Relaxed structures: P63/mcm Y5Ge3(0001) on P-6m2 WC(11-20)

2 cells of Y5Ge3(0001) on 9 of WC(11-20), with [11-20] along [0001]; the film is strained by +2.9% and +0.3% in the plane and −1.0% along its normal. The learned potential PET-MAD placed the film on the substrate, for up to three pairs of terminations. DFT then relaxed up to 6 Å on each side of the interface, with the rest of the substrate held and the rest of the film rigid, and the same atoms of each slab alone.

The interface (72 C, 24 Ge, 72 W and 40 Y atoms), relaxed in r2SCAN+rVV10:
208
Lattice="8.4986 0 0 0 15.0944 0 0 0 35.84" pbc="T T F"
C 1.417 0.961 6.629
C 4.25 0.961 6.629
C 7.083 0.961 6.629
W 0 2.423 6.596
W 2.833 2.423 6.596
W 5.665 2.423 6.596
C 1.417 5.992 6.629
C 4.25 5.992 6.629
C 7.083 5.992 6.629
W 0 7.454 6.596
W 2.833 7.454 6.596
W 5.665 7.454 6.596
C 1.417 11.024 6.629
C 4.25 11.024 6.629
C 7.083 11.024 6.629
W 0 12.486 6.596
W 2.833 12.486 6.596
W 5.665 12.486 6.596
W 0.001 0.006 7.893
W 2.834 0.006 7.893
W 5.667 0.006 7.893
C 1.415 3.365 7.925
C 4.248 3.365 7.925
C 7.081 3.365 7.925
W 0.001 5.037 7.893
W 2.834 5.037 7.893
W 5.667 5.037 7.893
C 1.415 8.396 7.925
C 4.248 8.396 7.925
C 7.081 8.396 7.925
W 0.001 10.069 7.893
W 2.834 10.069 7.893
W 5.667 10.069 7.893
C 1.415 13.428 7.925
C 4.248 13.428 7.925
C 7.081 13.428 7.925
C 1.415 0.836 9.394
C 4.248 0.836 9.394
C 7.08 0.836 9.394
W 0 2.526 9.394
W 2.833 2.526 9.394
W 5.666 2.526 9.394
C 1.415 5.867 9.394
C 4.248 5.867 9.394
C 7.08 5.867 9.394
W 0 7.557 9.394
W 2.833 7.557 9.394
W 5.666 7.557 9.394
C 1.415 10.899 9.394
C 4.248 10.899 9.394
C 7.08 10.899 9.394
W 0 12.589 9.394
W 2.833 12.589 9.394
W 5.666 12.589 9.394
W 0.001 0 10.839
W 2.834 0 10.839
W 5.667 0 10.839
C 1.414 3.351 10.843
C 4.247 3.351 10.843
C 7.08 3.351 10.843
W 0.001 5.031 10.839
W 2.834 5.031 10.839
W 5.667 5.031 10.839
C 1.414 8.382 10.843
C 4.247 8.382 10.843
C 7.08 8.382 10.843
W 0.001 10.063 10.839
W 2.834 10.063 10.839
W 5.667 10.063 10.839
C 1.414 13.414 10.843
C 4.247 13.414 10.843
C 7.08 13.414 10.843
C 1.421 0.84 12.289
C 4.245 0.837 12.286
C 7.088 0.836 12.281
W 0.004 2.514 12.299
W 2.832 2.513 12.302
W 5.665 2.51 12.288
C 1.42 5.87 12.291
C 4.242 5.874 12.284
C 7.085 5.872 12.28
W 0.001 7.548 12.294
W 2.832 7.548 12.301
W 5.664 7.548 12.293
C 1.42 10.901 12.289
C 4.249 10.9 12.294
C 7.079 10.902 12.287
W 0.003 12.576 12.292
W 2.836 12.575 12.303
W 5.666 12.573 12.297
W 0.01 0.003 13.73
W 2.838 0.001 13.746
C 4.24 3.348 13.743
C 7.09 3.345 13.728
W 0.005 5.031 13.731
W 2.832 5.034 13.746
W 5.662 5.034 13.711
C 1.42 8.384 13.744
C 7.08 8.391 13.741
W 5.662 10.066 13.749
W 8.498 10.068 13.735
C 1.43 13.416 13.742
C 7.081 13.411 13.732
W 5.67 15.087 13.725
C 1.421 3.348 13.76
C 4.246 8.385 13.753
W 2.836 10.068 13.753
C 4.251 13.4 13.759
C 1.447 0.843 15.212
C 4.249 0.828 15.203
C 7.097 0.842 15.159
W 0.011 2.506 15.234
W 5.662 2.501 15.161
C 1.423 5.866 15.223
C 4.234 5.876 15.187
C 7.088 5.873 15.162
W 2.829 7.554 15.248
W 5.67 7.559 15.196
W 8.493 7.552 15.205
C 1.425 10.896 15.208
C 4.245 10.895 15.239
C 7.068 10.893 15.209
W 0.011 12.579 15.188
W 5.674 12.57 15.242
W 2.835 2.516 15.262
W 2.839 12.577 15.255
C 7.087 3.432 16.503
W 5.677 4.924 16.465
C 1.389 8.51 16.482
C 4.24 8.521 16.548
C 1.396 13.543 16.512
C 7.147 13.548 16.484
W 5.703 15.008 16.518
W 0.007 0.001 16.595
C 1.437 3.485 16.575
W 8.464 4.956 16.573
W 8.475 10.023 16.578
C 4.25 13.521 16.561
C 4.2 3.386 16.677
W 2.854 5.035 16.68
C 7.076 8.431 16.651
W 2.816 10.024 16.657
W 5.664 10.018 16.655
W 2.878 15.05 16.653
Y 5.875 2.246 18.122
Y 5.167 7.021 18.131
Y 0.372 7.418 18.272
Y 8.415 12.581 18.253
Y 2.427 2.59 18.612
Y 4.058 12.332 18.557
Ge 1.454 10.247 19.129
Ge 2 14.714 19.301
Ge 2.478 5.757 19.43
Y 6.973 10.128 19.93
Y 8.018 4.598 20.037
Y 3.828 8.795 20.117
Y 7.943 0.558 20.267
Ge 6.459 13.04 20.276
Ge 6.688 7.294 20.481
Ge 5.807 2.644 20.755
Y 4.476 0.027 21.099
Y 4.697 5.208 21.302
Y 0.965 12.585 21.319
Y 0.889 7.78 21.451
Ge 7.552 5.668 23.03
Ge 8.361 10.243 23.037
Y 5.994 12.106 23.002
Ge 4.069 2.648 23.131
Y 1.759 4.497 23.148
Ge 3.296 7.27 23.103
Ge 3.255 13.232 23.143
Ge 7.587 14.77 23.14
Y 1.739 0.857 23.184
Y 6.046 8.382 23.161
Y 7.119 2.69 23.269
Y 2.936 10.246 23.263
Y 4.966 0.142 24.695
Y 4.963 5.195 24.694
Y 0.717 7.689 24.695
Y 0.714 12.742 24.694
Y 8.156 0.796 26.256
Y 2.828 2.668 26.263
Ge 5.909 2.668 26.268
Y 8.157 4.541 26.255
Ge 2.38 5.6 26.287
Ge 6.629 7.285 26.283
Y 3.907 8.344 26.256
Ge 1.659 10.215 26.268
Y 7.077 10.216 26.263
Y 3.908 12.088 26.255
Ge 6.63 13.147 26.287
Ge 2.38 14.832 26.283
Y 4.957 0.132 27.985
Y 4.961 5.202 27.985
Y 0.708 7.679 27.985
Y 0.712 12.749 27.985
Ge 3.878 2.667 29.185
Ge 7.618 5.469 29.2
Ge 3.369 7.409 29.199
Ge 8.128 10.214 29.185
Ge 3.369 13.016 29.2
Ge 7.618 14.956 29.199
Y 1.872 0.615 29.302
Y 6.899 2.665 29.263
Y 1.873 4.726 29.301
Y 6.121 8.162 29.302
Y 2.65 10.213 29.263
Y 6.123 12.273 29.301

The strained slab of P63/mcm Y5Ge3(0001) alone (24 Ge and 40 Y atoms), relaxed in r2SCAN+rVV10:
64
Lattice="8.4986 0 0 0 15.0944 0 0 0 24" pbc="T T F"
Y 5.035 0.092 6.501
Y 5.038 5.134 6.501
Y 0.786 7.64 6.501
Y 0.789 12.681 6.501
Ge 5.917 2.612 7.873
Ge 2.454 5.582 7.906
Ge 6.704 7.191 7.906
Ge 1.668 10.16 7.873
Ge 6.703 13.129 7.906
Ge 2.455 14.738 7.906
Y 8.194 0.677 8.29
Y 2.921 2.613 8.297
Y 8.192 4.547 8.29
Y 3.944 8.224 8.29
Y 7.17 10.16 8.297
Y 3.943 12.095 8.29
Y 5.015 0.109 9.647
Y 5.015 5.117 9.647
Y 0.765 7.656 9.647
Y 0.766 12.664 9.647
Ge 4.087 2.613 11.242
Ge 7.615 5.543 11.233
Ge 3.366 7.232 11.232
Ge 8.337 10.161 11.242
Ge 3.366 13.09 11.233
Ge 7.616 14.779 11.232
Y 1.829 0.75 11.319
Y 7.184 2.614 11.323
Y 1.829 4.478 11.317
Y 6.078 8.297 11.319
Y 2.935 10.161 11.323
Y 6.078 12.025 11.317
Y 5.023 0.087 12.853
Y 5.019 5.14 12.852
Y 0.773 7.634 12.853
Y 0.77 12.687 12.852
Y 8.213 0.741 14.415
Y 2.884 2.613 14.421
Ge 5.965 2.613 14.427
Y 8.214 4.486 14.413
Ge 2.437 5.545 14.445
Ge 6.685 7.229 14.441
Y 3.963 8.289 14.415
Ge 1.716 10.16 14.427
Y 7.133 10.161 14.421
Y 3.964 12.033 14.413
Ge 6.686 13.092 14.445
Ge 2.436 14.777 14.441
Y 5.014 0.076 16.144
Y 5.017 5.147 16.143
Y 0.764 7.624 16.144
Y 0.768 12.694 16.143
Ge 3.935 2.612 17.344
Ge 8.184 10.159 17.344
Y 6.956 2.611 17.422
Ge 7.674 5.414 17.358
Ge 3.425 7.354 17.358
Y 2.706 10.158 17.422
Ge 3.425 12.961 17.358
Ge 7.674 14.901 17.358
Y 1.928 0.56 17.461
Y 1.93 4.671 17.459
Y 6.178 8.107 17.461
Y 6.179 12.218 17.459

The interface (72 C, 24 Ge, 72 W and 40 Y atoms), relaxed in r2SCAN+rVV10:
208
Lattice="8.4986 0 0 0 15.0944 0 0 0 36" pbc="T T F"
C 1.417 0.961 6.542
C 4.25 0.961 6.542
C 7.083 0.961 6.542
W 0 2.423 6.509
W 2.833 2.423 6.509
W 5.665 2.423 6.509
C 1.417 5.992 6.542
C 4.25 5.992 6.542
C 7.083 5.992 6.542
W 0 7.454 6.509
W 2.833 7.454 6.509
W 5.665 7.454 6.509
C 1.417 11.024 6.542
C 4.25 11.024 6.542
C 7.083 11.024 6.542
W 0 12.486 6.509
W 2.833 12.486 6.509
W 5.665 12.486 6.509
W 0.001 0.006 7.806
W 2.834 0.006 7.806
W 5.667 0.006 7.806
C 1.415 3.365 7.838
C 4.248 3.365 7.838
C 7.081 3.365 7.838
W 0.001 5.037 7.806
W 2.834 5.037 7.806
W 5.667 5.037 7.806
C 1.415 8.396 7.838
C 4.248 8.396 7.838
C 7.081 8.396 7.838
W 0.001 10.069 7.806
W 2.834 10.069 7.806
W 5.667 10.069 7.806
C 1.415 13.428 7.838
C 4.248 13.428 7.838
C 7.081 13.428 7.838
C 1.415 0.836 9.307
C 4.248 0.836 9.307
C 7.08 0.836 9.307
W 0 2.526 9.307
W 2.833 2.526 9.307
W 5.666 2.526 9.307
C 1.415 5.867 9.307
C 4.248 5.867 9.307
C 7.08 5.867 9.307
W 0 7.557 9.307
W 2.833 7.557 9.307
W 5.666 7.557 9.307
C 1.415 10.899 9.307
C 4.248 10.899 9.307
C 7.08 10.899 9.307
W 0 12.589 9.307
W 2.833 12.589 9.307
W 5.666 12.589 9.307
W 0.001 0 10.752
W 2.834 0 10.752
W 5.667 0 10.752
C 1.414 3.351 10.756
C 4.247 3.351 10.756
C 7.08 3.351 10.756
W 0.001 5.031 10.752
W 2.834 5.031 10.752
W 5.667 5.031 10.752
C 1.414 8.382 10.756
C 4.247 8.382 10.756
C 7.08 8.382 10.756
W 0.001 10.063 10.752
W 2.834 10.063 10.752
W 5.667 10.063 10.752
C 1.414 13.414 10.756
C 4.247 13.414 10.756
C 7.08 13.414 10.756
C 1.414 0.836 12.202
C 4.25 0.838 12.207
C 7.078 0.836 12.209
W 2.831 2.512 12.211
W 5.665 2.513 12.219
W 8.495 2.509 12.212
C 1.415 5.875 12.187
C 4.25 5.875 12.193
C 7.08 5.877 12.191
W 0.001 7.549 12.206
W 2.835 7.551 12.211
W 5.666 7.551 12.211
C 1.421 10.907 12.2
C 4.252 10.908 12.201
C 7.082 10.906 12.198
W 0 12.58 12.214
W 2.833 12.583 12.218
W 5.665 12.581 12.214
W 2.831 5.033 13.619
W 5.665 5.036 13.635
W 8.493 5.028 13.625
W 0.007 10.069 13.638
W 2.843 10.072 13.647
W 2.83 0.004 13.656
W 5.662 0.009 13.668
C 1.414 3.342 13.652
C 4.247 3.348 13.665
C 7.078 3.342 13.671
C 1.425 8.389 13.656
C 4.255 8.388 13.674
C 7.082 8.387 13.654
W 5.671 10.068 13.651
C 1.419 13.418 13.679
C 4.246 13.422 13.674
C 7.08 13.414 13.668
W 8.496 15.09 13.653
C 1.397 5.895 15.043
C 1.409 0.833 15.118
C 7.062 0.831 15.144
C 4.247 0.862 15.139
W 2.83 2.52 15.137
W 8.497 2.503 15.147
C 4.256 5.89 15.063
C 7.072 5.882 15.084
W 2.831 7.55 15.137
W 0.003 7.554 15.124
W 5.677 7.553 15.136
C 1.437 10.914 15.087
C 4.253 10.902 15.128
C 7.104 10.905 15.105
W 8.487 12.586 15.142
W 5.659 2.522 15.168
W 2.849 12.594 15.154
W 5.663 12.597 15.161
C 1.407 3.486 16.392
C 4.265 3.521 16.416
W 0.003 4.999 16.425
W 2.785 5.001 16.409
C 1.45 8.489 16.427
C 7.037 13.527 16.423
C 4.244 13.609 16.408
W 2.8 0.009 16.548
C 7.106 3.418 16.538
W 5.639 5.024 16.486
C 7.11 8.479 16.454
W 0.052 10.024 16.477
W 2.849 9.994 16.528
W 5.698 10.034 16.491
W 8.482 15.036 16.507
W 5.646 0.019 16.581
C 4.285 8.416 16.609
C 1.418 13.517 16.553
Ge 1.623 11.904 17.758
Ge 4.093 6.775 17.87
Y 0.823 2.302 18.35
Y 1.115 7.013 18.263
Y 7.31 12.029 18.317
Ge 7.092 4.099 18.548
Y 4.28 12.714 18.494
Ge 7.204 9.031 18.57
Ge 3.592 0.96 18.745
Ge 7.272 14.827 18.782
Y 3.897 3.913 18.871
Y 4.426 9.278 19.118
Y 1.433 14.179 19.616
Y 1.286 9.921 19.741
Y 6.272 6.481 19.803
Y 6.007 1.791 20.012
Ge 0.083 7.256 21.543
Ge 4.157 14.692 21.514
Ge 0.028 1.271 21.598
Y 8.237 4.238 21.57
Y 2.809 6.202 21.591
Y 6.939 9.941 21.643
Y 6.916 13.685 21.581
Y 2.753 2.273 21.666
Ge 5.064 4.262 21.684
Y 3.837 11.794 21.847
Ge 0.698 11.87 21.771
Ge 4.261 8.871 21.908
Y 5.932 1.719 23.199
Y 5.929 6.772 23.197
Y 1.683 9.266 23.199
Y 1.679 14.319 23.197
Y 0.643 2.407 24.707
Y 3.751 4.245 24.706
Y 0.645 6.081 24.704
Y 4.892 9.954 24.707
Y 8 11.792 24.706
Y 4.895 13.628 24.704
Ge 3.347 1.303 24.815
Ge 6.858 4.245 24.806
Ge 3.348 7.187 24.82
Ge 7.596 8.85 24.815
Ge 2.608 11.792 24.806
Ge 7.597 14.734 24.82
Y 5.938 1.725 26.396
Y 5.943 6.759 26.395
Y 1.689 9.272 26.396
Y 1.693 14.306 26.395
Y 2.715 2.399 27.842
Y 8.096 4.248 27.828
Y 2.716 6.094 27.845
Y 6.965 9.946 27.842
Y 3.847 11.795 27.828
Y 6.966 13.641 27.845
Ge 8.457 1.183 28.155
Ge 5.13 4.242 28.183
Ge 8.455 7.305 28.156
Ge 4.207 8.73 28.155
Ge 0.881 11.789 28.183
Ge 4.205 14.852 28.156
Y 5.918 1.73 29.515
Y 5.916 6.758 29.515
Y 1.668 9.277 29.515
Y 1.667 14.306 29.515

The strained slab of P63/mcm Y5Ge3(0001) alone (24 Ge and 40 Y atoms), relaxed in r2SCAN+rVV10:
64
Lattice="8.4986 0 0 0 15.0944 0 0 0 24" pbc="T T F"
Y 0.658 2.117 6.539
Y 0.657 6.117 6.539
Y 4.907 9.663 6.539
Y 4.907 13.664 6.539
Ge 3.391 1.291 6.583
Y 4.04 4.116 6.57
Ge 7.089 4.116 6.595
Ge 3.391 6.942 6.582
Ge 7.64 8.838 6.583
Ge 2.84 11.664 6.595
Y 8.29 11.664 6.571
Ge 7.64 14.489 6.582
Y 6.043 1.582 7.793
Y 6.043 6.651 7.792
Y 1.793 9.129 7.793
Y 1.794 14.199 7.792
Y 2.843 2.254 9.544
Y 8.19 4.117 9.534
Y 2.843 5.979 9.543
Y 7.093 9.801 9.544
Y 3.941 11.664 9.534
Y 7.092 13.526 9.543
Ge 0.117 1.165 9.569
Ge 5.12 4.117 9.586
Ge 0.117 7.068 9.569
Ge 4.366 8.712 9.569
Ge 0.871 11.664 9.586
Ge 4.366 14.615 9.569
Y 6.037 1.59 11.152
Y 6.034 6.643 11.151
Y 1.788 9.137 11.152
Y 1.784 14.19 11.151
Y 0.748 2.278 12.66
Y 3.856 4.116 12.659
Y 0.75 5.952 12.658
Y 4.997 9.825 12.66
Y 8.105 11.663 12.659
Y 5 13.499 12.658
Ge 3.452 1.174 12.768
Ge 6.963 4.116 12.759
Ge 3.453 7.058 12.773
Ge 7.701 8.722 12.768
Ge 2.713 11.663 12.759
Ge 7.702 14.605 12.773
Y 6.043 1.596 14.35
Y 6.048 6.63 14.348
Y 1.794 9.143 14.35
Y 1.798 14.178 14.348
Y 2.821 2.27 15.796
Y 8.201 4.119 15.781
Y 2.821 5.965 15.798
Y 7.07 9.818 15.796
Y 3.952 11.666 15.781
Y 7.071 13.512 15.798
Ge 0.063 1.054 16.108
Ge 5.235 4.113 16.136
Ge 0.061 7.176 16.109
Ge 4.313 8.601 16.108
Ge 0.986 11.66 16.136
Ge 4.311 14.724 16.109
Y 6.023 1.601 17.468
Y 6.021 6.63 17.468
Y 1.773 9.148 17.468
Y 1.772 14.177 17.468

The interface (72 C, 24 Ge, 72 W and 40 Y atoms), relaxed in r2SCAN+rVV10:
208
Lattice="8.4986 0 0 0 15.0944 0 0 0 38.4" pbc="T T F"
C 1.417 0.961 7.416
C 4.25 0.961 7.416
C 7.083 0.961 7.416
W 0 2.423 7.383
W 2.833 2.423 7.383
W 5.665 2.423 7.383
C 1.417 5.992 7.416
C 4.25 5.992 7.416
C 7.083 5.992 7.416
W 0 7.454 7.383
W 2.833 7.454 7.383
W 5.665 7.454 7.383
C 1.417 11.024 7.416
C 4.25 11.024 7.416
C 7.083 11.024 7.416
W 0 12.486 7.383
W 2.833 12.486 7.383
W 5.665 12.486 7.383
W 0.001 0.006 8.68
W 2.834 0.006 8.68
W 5.667 0.006 8.68
C 1.415 3.365 8.712
C 4.248 3.365 8.712
C 7.081 3.365 8.712
W 0.001 5.037 8.68
W 2.834 5.037 8.68
W 5.667 5.037 8.68
C 1.415 8.396 8.712
C 4.248 8.396 8.712
C 7.081 8.396 8.712
W 0.001 10.069 8.68
W 2.834 10.069 8.68
W 5.667 10.069 8.68
C 1.415 13.428 8.712
C 4.248 13.428 8.712
C 7.081 13.428 8.712
C 1.415 0.836 10.181
C 4.248 0.836 10.181
C 7.08 0.836 10.181
W 0 2.526 10.181
W 2.833 2.526 10.181
W 5.666 2.526 10.181
C 1.415 5.867 10.181
C 4.248 5.867 10.181
C 7.08 5.867 10.181
W 0 7.557 10.181
W 2.833 7.557 10.181
W 5.666 7.557 10.181
C 1.415 10.899 10.181
C 4.248 10.899 10.181
C 7.08 10.899 10.181
W 0 12.589 10.181
W 2.833 12.589 10.181
W 5.666 12.589 10.181
W 0.001 0 11.626
W 2.834 0 11.626
W 5.667 0 11.626
C 1.414 3.351 11.63
C 4.247 3.351 11.63
C 7.08 3.351 11.63
W 0.001 5.031 11.626
W 2.834 5.031 11.626
W 5.667 5.031 11.626
C 1.414 8.382 11.63
C 4.247 8.382 11.63
C 7.08 8.382 11.63
W 0.001 10.063 11.626
W 2.834 10.063 11.626
W 5.667 10.063 11.626
C 1.414 13.414 11.63
C 4.247 13.414 11.63
C 7.08 13.414 11.63
C 1.412 0.836 13.082
C 4.243 0.836 13.077
C 7.08 0.839 13.075
W 0 2.514 13.083
W 2.828 2.511 13.082
W 5.663 2.513 13.072
C 1.417 5.876 13.07
C 4.246 5.875 13.067
C 7.086 5.879 13.064
W 2.834 7.548 13.089
W 0.002 7.551 13.083
W 5.665 7.551 13.089
C 1.419 10.905 13.075
C 4.25 10.902 13.079
C 7.079 10.907 13.074
W 2.831 12.578 13.088
W 5.662 12.577 13.087
W 8.496 12.581 13.087
W 2.823 0.005 14.536
W 5.657 0 14.531
W 8.492 0.008 14.533
C 1.417 3.347 14.533
C 4.236 3.353 14.507
C 7.086 3.36 14.512
W 0.006 5.039 14.514
W 2.83 5.036 14.521
W 5.667 5.037 14.49
C 1.427 8.382 14.537
C 7.082 8.395 14.534
W 0.003 10.073 14.519
W 2.837 10.064 14.534
W 5.667 10.071 14.536
C 1.413 13.424 14.542
C 4.244 13.417 14.54
C 7.07 13.419 14.535
C 4.246 8.377 14.553
W 5.66 2.519 15.949
C 7.107 5.871 15.948
C 1.391 0.847 16.011
C 4.235 0.848 15.997
C 7.064 0.837 16
W 2.819 2.517 16.015
W 8.494 2.518 16.013
C 1.431 5.873 15.998
C 4.232 5.877 15.95
W 0.007 7.548 16.005
W 2.837 7.531 16.041
W 5.671 7.543 16.022
C 1.437 10.914 15.99
C 4.253 10.891 16.018
C 7.072 10.926 15.984
W 2.837 12.589 16.016
W 5.654 12.59 16.023
W 8.486 12.596 16.005
C 4.281 3.538 17.177
C 1.379 3.486 17.304
C 7.092 3.451 17.301
W 5.684 5.028 17.278
C 1.351 8.484 17.325
C 7.084 8.465 17.328
W 0.017 10.029 17.325
C 7.064 13.542 17.268
C 1.378 13.616 17.286
C 4.196 13.556 17.318
W -0.001 5.007 17.384
W 2.858 4.962 17.397
C 4.317 8.45 17.396
W 2.852 9.925 17.373
W 5.689 9.996 17.433
W 5.632 15.035 17.397
W 2.822 15.083 17.438
W 8.457 15.074 17.434
Y 1.66 12.009 18.85
Y 5.479 2.653 18.953
Y 4.48 6.876 19.303
Y 0.702 2.529 19.354
Y 8.181 7.863 19.366
Ge 7.358 10.842 19.658
Ge 7.159 5.142 19.791
Ge 6.95 0.428 19.875
Y 4.55 10.105 20.344
Y 3.932 0.441 20.487
Ge 3.173 3.502 20.457
Y 0.903 14.346 20.547
Ge 2.355 8.336 20.569
Ge 3.337 12.712 21.039
Y 6.242 12.994 21.282
Y 1.446 5.604 21.384
Y 1.115 10.695 21.656
Y 5.805 3.574 21.783
Y 2.471 2.585 23.224
Ge 4.032 11.285 23.216
Y 7.799 0.812 23.26
Y 6.75 6.503 23.274
Y 3.553 8.263 23.302
Ge 8.318 12.92 23.346
Ge 4.822 0.825 23.373
Ge 8.289 3.764 23.393
Ge 4.013 5.35 23.384
Ge 0.532 8.264 23.374
Y 6.738 10.087 23.419
Y 2.556 14.041 23.555
Y 5.709 3.303 24.91
Y 1.464 5.797 24.912
Y 1.46 10.851 24.91
Y 5.713 13.345 24.912
Y 0.414 2.625 26.445
Y 4.667 6.478 26.438
Y 4.664 10.172 26.445
Y 0.418 14.025 26.438
Y 3.55 0.783 26.453
Ge 6.647 0.807 26.492
Ge 3.154 3.694 26.509
Ge 7.344 5.375 26.494
Y 7.799 8.33 26.453
Ge 2.398 8.354 26.492
Ge 7.403 11.241 26.509
Ge 3.095 12.922 26.494
Y 1.463 5.798 27.971
Y 5.712 13.345 27.971
Y 5.721 3.323 28.277
Y 1.471 10.87 28.277
Y 7.825 0.853 29.453
Y 2.591 2.652 29.47
Y 6.71 6.414 29.459
Y 3.575 8.4 29.453
Y 6.84 10.199 29.47
Y 2.46 13.961 29.459
Ge 4.791 0.636 29.605
Ge 8.409 3.802 29.618
Ge 3.933 5.455 29.614
Ge 0.541 8.183 29.605
Ge 4.16 11.349 29.618
Ge 8.182 13.002 29.614
Y 1.448 5.814 31.057
Y 5.698 13.361 31.057

The strained slab of P63/mcm Y5Ge3(0001) alone (24 Ge and 40 Y atoms), relaxed in r2SCAN+rVV10:
64
Lattice="8.4986 0 0 0 15.0944 0 0 0 25.6" pbc="T T F"
Y 5.669 3.33 6.601
Y 1.42 10.877 6.601
Ge 6.613 0.962 8.036
Ge 3.173 3.68 8.027
Ge 7.206 5.378 8.012
Ge 2.364 8.51 8.036
Ge 7.423 11.227 8.027
Ge 2.957 12.926 8.012
Y 4.52 6.468 8.247
Y 0.271 14.015 8.247
Y 3.571 0.764 8.253
Y 0.377 2.792 8.262
Y 7.82 8.312 8.253
Y 4.626 10.339 8.262
Y 1.409 5.855 9.487
Y 5.658 13.402 9.487
Y 5.659 3.349 9.729
Y 1.409 10.896 9.729
Ge 4.745 0.8 11.199
Y 7.823 0.838 11.242
Ge 8.285 3.776 11.204
Ge 3.98 5.463 11.194
Ge 0.496 8.347 11.199
Y 3.574 8.385 11.242
Ge 4.035 11.324 11.204
Ge 8.229 13.01 11.194
Y 2.484 2.691 11.259
Y 6.723 6.507 11.251
Y 6.733 10.238 11.259
Y 2.474 14.055 11.251
Y 5.664 3.358 12.807
Y 1.418 5.852 12.809
Y 1.415 10.905 12.807
Y 5.668 13.399 12.809
Y 3.505 0.838 14.349
Y 0.369 2.679 14.342
Y 4.622 6.532 14.334
Y 7.754 8.385 14.349
Y 4.618 10.227 14.342
Y 0.373 14.079 14.334
Ge 6.602 0.861 14.389
Ge 3.108 3.748 14.406
Ge 7.299 5.43 14.391
Ge 2.353 8.408 14.389
Ge 7.358 11.295 14.406
Ge 3.05 12.977 14.391
Y 1.417 5.852 15.868
Y 5.667 13.399 15.868
Y 5.675 3.378 16.174
Y 1.426 10.925 16.174
Y 7.779 0.907 17.35
Y 3.53 8.454 17.35
Y 2.546 2.706 17.366
Y 6.665 6.468 17.355
Y 6.795 10.253 17.366
Y 2.415 14.015 17.355
Ge 4.745 0.69 17.502
Ge 8.364 3.856 17.515
Ge 3.888 5.509 17.511
Ge 0.496 8.237 17.502
Ge 4.115 11.403 17.515
Ge 8.137 13.056 17.511
Y 1.403 5.868 18.954
Y 5.652 13.415 18.954
